Relaxed structures: R-3m KBiS2(11-20) on P63mc CdSe(10-10)

3 cells of KBiS2(11-20) on 5 of CdSe(10-10), with [1-100] along [0001]; the film is strained by −0.9% and −1.9% in the plane and +1.0% along its normal. The learned potential PET-MAD placed the film on the substrate, for up to three pairs of terminations. DFT then relaxed up to 6 Å on each side of the interface, with the rest of the substrate held and the rest of the film rigid, and the same atoms of each slab alone.

The interface (27 Bi, 60 Cd, 27 K, 54 S and 60 Se atoms), relaxed in r2SCAN+rVV10:
228
Lattice="0 7.0487 0 -21.6423 0 0 0 0 53.76" pbc="T T F"
Se -19.479 4.154 7.088
Se -15.15 4.154 7.088
Se -10.822 4.154 7.088
Se -6.494 4.154 7.088
Se -2.165 4.154 7.088
Cd -19.475 6.536 7.925
Cd -15.146 6.536 7.925
Cd -10.818 6.536 7.925
Cd -6.49 6.536 7.925
Cd -2.161 6.536 7.925
Cd -17.314 3.524 8.436
Cd -12.985 3.524 8.436
Cd -8.657 3.524 8.436
Cd -4.328 3.524 8.436
Cd 0 3.524 8.436
Se -17.313 0.805 8.556
Se -12.984 0.805 8.556
Se -8.656 0.805 8.556
Se -4.327 0.805 8.556
Se 0.001 0.805 8.556
Se -17.314 4.354 10.99
Se -12.986 4.354 10.99
Se -8.658 4.354 10.99
Se -4.329 4.354 10.99
Se -0.001 4.354 10.99
Cd -17.313 7.003 11.075
Cd -12.984 7.003 11.075
Cd -8.656 7.003 11.075
Cd -4.328 7.003 11.075
Cd 0.001 7.003 11.075
Se -19.478 0.87 12.268
Se -15.15 0.87 12.268
Se -10.821 0.87 12.268
Se -6.493 0.87 12.268
Se -2.164 0.87 12.268
Cd -19.478 3.523 12.268
Cd -15.15 3.523 12.268
Cd -10.821 3.523 12.268
Cd -6.493 3.523 12.268
Cd -2.164 3.523 12.268
Se -19.478 4.394 14.767
Se -15.15 4.394 14.767
Se -10.821 4.394 14.767
Se -6.493 4.394 14.767
Se -2.164 4.394 14.767
Cd -19.478 7.047 14.767
Cd -15.15 7.047 14.767
Cd -10.821 7.047 14.767
Cd -6.493 7.047 14.767
Cd -2.164 7.047 14.767
Se -17.314 0.87 16.016
Se -12.985 0.87 16.016
Se -8.657 0.87 16.016
Se -4.329 0.87 16.016
Se 0 0.87 16.016
Cd -17.314 3.523 16.016
Cd -12.985 3.523 16.016
Cd -8.657 3.523 16.016
Cd -4.329 3.523 16.016
Cd 0 3.523 16.016
Se -17.314 4.394 18.515
Se -12.985 4.394 18.515
Se -8.657 4.394 18.515
Se -4.329 4.394 18.515
Se 0 4.394 18.515
Cd -17.314 7.047 18.515
Cd -12.985 7.047 18.515
Cd -8.657 7.047 18.515
Cd -4.329 7.047 18.515
Cd 0 7.047 18.515
Se -19.478 0.87 19.765
Se -15.15 0.87 19.765
Se -10.821 0.87 19.765
Se -6.493 0.87 19.765
Se -2.164 0.87 19.765
Cd -19.478 3.523 19.765
Cd -15.15 3.523 19.765
Cd -10.821 3.523 19.765
Cd -6.493 3.523 19.765
Cd -2.164 3.523 19.765
Se -19.478 4.394 22.264
Se -15.15 4.394 22.264
Se -10.821 4.394 22.264
Se -6.493 4.394 22.264
Se -2.164 4.394 22.264
Cd -19.478 7.047 22.264
Cd -15.15 7.047 22.264
Cd -10.821 7.047 22.264
Cd -6.493 7.047 22.264
Cd -2.164 7.047 22.264
Se -17.316 0.863 23.439
Se -12.976 0.872 23.421
Se -8.659 0.907 23.506
Se -0.011 0.864 23.465
Cd -17.347 3.514 23.498
Cd -12.957 3.52 23.498
Cd -4.295 3.516 23.511
Cd -0.001 3.518 23.547
Cd -8.696 3.568 23.547
Se -4.333 0.863 23.559
Cd -13.028 6.847 25.838
Cd -17.292 6.898 25.876
Cd -0.003 6.987 25.919
Cd -8.685 0.151 26.044
Se -12.739 4.255 26.016
Se -4.24 4.464 26.025
Se -17.386 4.222 26.064
Se -21.438 4.283 26.05
Se -8.746 4.489 26.105
Cd -4.32 0.111 26.157
Cd -15.054 3.137 26.168
Cd -6.49 3.215 26.323
Se -15.125 0.731 27.008
Se -19.436 0.325 27.224
Se -10.984 0.875 27.184
Se -2.087 0.908 27.337
Cd -19.443 2.924 27.328
Cd -1.997 3.6 27.267
Se -6.535 0.898 27.359
Cd -10.555 3.431 27.856
K -14.014 2.338 29.537
K -6.868 4.744 29.453
K -21.462 6.942 29.595
S -1.813 4.428 29.701
S -11.85 4.712 29.681
Bi -10.326 0.02 29.914
S -8.897 2.468 29.853
S -19.326 2.734 29.878
Bi -3.395 2.064 30.024
S -16.114 0.116 30.142
Bi -17.701 4.908 30.051
S -4.882 6.864 30.078
S -11.972 1.088 31.606
Bi -3.325 5.688 31.733
S -1.761 1.122 31.79
Bi -17.677 1.257 31.775
S -4.896 3.421 31.829
Bi -10.396 3.546 31.772
S -16.142 3.639 31.761
K -13.994 5.834 31.811
S -19.291 5.932 31.832
K -6.92 1.144 31.896
K -21.407 3.546 31.877
S -8.84 5.804 31.951
K -14.079 2.325 33.834
K -21.341 0.011 33.921
S -16.194 0.072 33.942
K -6.852 4.647 33.945
S -8.944 2.319 33.978
Bi -3.291 2.324 34.05
S -12.068 4.693 34.001
Bi -10.459 6.985 34.023
S -4.809 6.975 33.955
S -19.308 2.42 34.066
S -1.709 4.624 34.075
Bi -17.748 4.68 34.06
Bi -17.72 1.159 36.018
S -12.066 1.154 36.018
K -6.899 1.163 36.019
S -1.731 1.169 36.019
K -21.328 3.513 36.019
S -16.16 3.519 36.019
Bi -10.506 3.508 36.018
S -4.852 3.504 36.018
S -19.28 5.853 36.018
K -14.113 5.862 36.019
S -8.945 5.868 36.019
Bi -3.292 5.858 36.018
S -19.28 2.329 38.094
K -14.113 2.338 38.094
S -8.945 2.344 38.094
Bi -3.292 2.333 38.093
Bi -17.72 4.683 38.093
S -12.066 4.679 38.094
K -6.899 4.687 38.094
S -1.731 4.694 38.094
K -21.328 7.037 38.094
S -16.16 7.043 38.094
Bi -10.506 7.032 38.093
S -4.852 7.028 38.094
Bi -17.72 1.159 40.169
S -12.066 1.154 40.169
K -6.899 1.163 40.169
S -1.731 1.169 40.169
K -21.328 3.513 40.169
S -16.16 3.519 40.169
Bi -10.506 3.508 40.169
S -4.852 3.504 40.169
S -19.28 5.853 40.169
K -14.113 5.862 40.169
S -8.945 5.868 40.169
Bi -3.292 5.858 40.169
Bi -3.292 2.331 42.105
Bi -17.72 4.681 42.105
Bi -10.506 7.03 42.105
S -4.854 0.007 42.156
S -8.943 2.321 42.158
S -19.282 2.356 42.156
S -12.068 4.706 42.156
S -1.729 4.671 42.158
S -16.157 7.02 42.158
K -14.111 2.339 42.303
K -6.897 4.688 42.303
K -21.325 7.038 42.303
K -6.899 1.164 44.306
K -21.328 3.514 44.306
K -14.113 5.863 44.306
S -12.072 1.126 44.441
S -1.726 1.201 44.437
S -4.858 3.475 44.441
S -16.154 3.551 44.437
S -19.286 5.825 44.441
S -8.94 5.9 44.437
Bi -17.711 1.156 44.561
Bi -10.497 3.505 44.561
Bi -3.283 5.855 44.561
Bi -3.299 2.327 46.149
Bi -17.727 4.676 46.149
Bi -10.513 7.026 46.149
S -4.83 0.012 46.331
S -8.96 2.317 46.331
S -19.259 2.362 46.331
S -12.044 4.712 46.331
S -1.746 4.667 46.331
S -16.175 7.016 46.331
K -14.113 2.34 46.659
K -6.899 4.69 46.659
K -21.327 7.039 46.659

The strained slab of R-3m KBiS2(11-20) alone (27 Bi, 27 K and 54 S atoms), relaxed in r2SCAN+rVV10:
108
Lattice="0 7.0487 0 -21.6423 0 0 0 0 30.24" pbc="T T F"
K -14.116 2.334 6.554
K -6.902 4.684 6.554
K -21.33 7.033 6.554
S -4.833 0.007 6.88
S -8.965 2.311 6.88
S -19.261 2.357 6.88
S -12.047 4.706 6.88
S -1.751 4.661 6.88
S -16.179 7.01 6.88
Bi -3.301 2.323 7.063
Bi -17.729 4.672 7.065
Bi -10.515 7.022 7.064
Bi -17.715 1.151 8.654
Bi -10.501 3.501 8.654
Bi -3.287 5.85 8.654
S -12.074 1.12 8.775
S -1.73 1.196 8.778
S -16.158 3.546 8.778
S -4.86 3.469 8.775
S -19.288 5.819 8.775
S -8.944 5.895 8.778
K -6.902 1.159 8.904
K -21.331 3.508 8.904
K -14.116 5.858 8.904
K -14.115 2.333 10.912
K -6.901 4.682 10.912
K -21.329 7.032 10.912
S -4.857 0.003 11.049
S -8.946 2.313 11.048
S -19.285 2.352 11.049
S -12.071 4.702 11.049
S -1.732 4.663 11.048
S -16.16 7.012 11.048
Bi -3.295 2.326 11.103
Bi -17.723 4.676 11.103
Bi -10.509 7.025 11.103
S -12.069 1.149 13.045
Bi -17.723 1.153 13.045
K -6.903 1.157 13.046
S -1.735 1.163 13.046
K -21.331 3.507 13.046
S -16.163 3.513 13.046
Bi -10.509 3.502 13.045
S -4.855 3.498 13.045
S -19.283 5.848 13.045
K -14.117 5.856 13.046
S -8.949 5.863 13.046
Bi -3.295 5.852 13.045
S -19.283 2.323 15.121
K -14.117 2.332 15.121
S -8.949 2.338 15.121
Bi -3.295 2.328 15.12
Bi -17.723 4.677 15.12
S -12.069 4.673 15.121
K -6.903 4.682 15.121
S -1.735 4.688 15.121
K -21.331 7.031 15.121
S -16.163 7.037 15.121
Bi -10.509 7.027 15.12
S -4.855 7.023 15.121
S -12.069 1.149 17.196
Bi -17.723 1.153 17.196
K -6.903 1.157 17.197
S -1.735 1.163 17.197
K -21.331 3.507 17.197
S -16.163 3.513 17.197
Bi -10.509 3.502 17.196
S -4.855 3.498 17.196
S -19.283 5.848 17.196
K -14.117 5.856 17.197
S -8.949 5.863 17.197
Bi -3.295 5.852 17.196
Bi -3.295 2.326 19.133
Bi -17.723 4.675 19.133
Bi -10.509 7.025 19.133
S -4.857 0.001 19.183
S -8.946 2.316 19.186
S -19.285 2.351 19.183
S -12.071 4.7 19.183
S -1.732 4.665 19.186
S -16.16 7.015 19.186
K -14.114 2.333 19.33
K -6.9 4.682 19.33
K -21.328 7.032 19.33
K -6.903 1.159 21.333
K -21.331 3.508 21.333
K -14.117 5.858 21.333
S -12.075 1.12 21.468
S -1.73 1.196 21.464
S -16.158 3.545 21.464
S -4.861 3.47 21.468
S -19.29 5.819 21.468
S -8.944 5.895 21.464
Bi -17.714 1.15 21.588
Bi -10.5 3.5 21.588
Bi -3.286 5.849 21.588
Bi -3.302 2.321 23.176
Bi -17.73 4.671 23.176
Bi -10.516 7.02 23.176
S -4.834 0.007 23.359
S -8.964 2.312 23.359
S -19.262 2.356 23.359
S -12.048 4.706 23.359
S -1.75 4.661 23.359
S -16.178 7.011 23.359
K -14.116 2.334 23.686
K -6.902 4.684 23.686
K -21.33 7.034 23.686
